Relaxed point defects in Sr2Al2O5 (Ima2)

Each is one defect in a periodic cell, named by the atoms that it adds and removes. Nearby atoms may have rearranged, and its site needn't be the most stable one. Unless it was free, the lattice is the bulk crystal's, which may come from another functional.

One interstitial O atom (Al20O51Sr20), relaxed in r2SCAN:
91
Lattice="-7.4335 2.7735 8.1345 7.4335 2.7735 8.1345 -7.4335 8.3206 -2.7115" pbc="T T T"
O -2.12 3.096 -0.071
Sr -5.719 5.523 0.01
Al -7.421 8.318 0.004
O -5.323 8.567 -0.004
O -7.507 9.672 1.337
O -0.107 1.393 1.354
O -7.34 6.941 1.35
O -3.719 6.934 1.609
O -5.49 5.339 2.665
O -1.948 5.34 2.666
Sr -9.124 8.33 2.709
Sr -5.674 8.265 2.735
Sr -1.766 8.265 2.735
Sr -1.71 2.837 2.751
Al -3.719 5.64 2.968
O -3.72 4.04 4.114
O 0.143 4.16 4.066
O -7.326 6.925 4.076
O -0.115 6.925 4.077
O -7.459 9.7 4.078
O -3.719 6.738 4.341
O -11.153 10.18 4.307
O 2.114 2.449 5.34
Al -3.718 2.608 5.337
O -9.54 8.095 5.276
Al 0.06 2.737 5.425
Sr -5.742 5.432 5.416
Sr -1.701 5.431 5.422
Sr 1.687 5.652 5.412
Al -7.387 8.322 5.415
Al -0.055 8.321 5.415
O -5.349 8.622 5.425
O -2.091 8.621 5.426
Al -11.152 8.79 5.407
O -5.557 2.894 5.468
O -1.88 2.892 5.467
Al 3.715 3.154 5.524
Sr -5.735 11.052 5.463
Sr -1.706 11.054 5.462
Al -3.72 7.963 5.557
O -7.607 4.166 6.786
O 0.169 4.167 6.785
O -7.332 6.95 6.767
O -0.106 6.949 6.768
O -7.555 9.698 6.788
O 0.116 9.697 6.787
O -11.151 9.412 7.023
O 3.713 3.797 7.143
O -3.723 7.296 7.171
O -5.333 5.238 8.043
O -2.123 5.23 8.042
Sr -5.771 2.809 8.125
Sr -1.666 2.81 8.123
Al -7.459 5.553 8.119
Al 0.034 5.554 8.119
O 2.106 5.866 8.065
Sr -9.149 8.293 8.145
Sr -5.763 8.376 8.148
Sr -1.681 8.375 8.147
O -5.338 10.804 8.077
O -2.101 10.805 8.076
Al -7.452 11.092 8.139
O -9.544 11.338 8.132
Al 3.712 5.172 8.223
Al -3.725 5.917 8.248
Al -3.72 11.479 8.235
Al -11.151 10.638 8.251
O 0.103 4.167 9.488
O -7.313 6.906 9.474
O -0.124 6.908 9.47
O -7.533 9.714 9.487
O -7.366 12.444 9.474
O 3.712 4.483 9.814
O -3.718 12.206 9.81
O -3.72 6.542 9.884
Sr -5.756 5.456 10.844
Sr -1.678 5.457 10.842
Al -7.433 8.321 10.832
Al -0.005 8.32 10.833
O -5.333 8.614 10.777
O -2.102 8.613 10.776
Sr -5.749 11.104 10.843
Sr 1.701 5.609 10.893
Al -3.718 7.934 10.957
O -0.15 6.933 12.201
O -7.412 12.474 12.214
O -3.717 7.316 12.592
O -5.329 10.865 13.409
O -2.118 5.221 13.476
Al -0.066 5.51 13.557
Sr -1.688 8.425 13.551
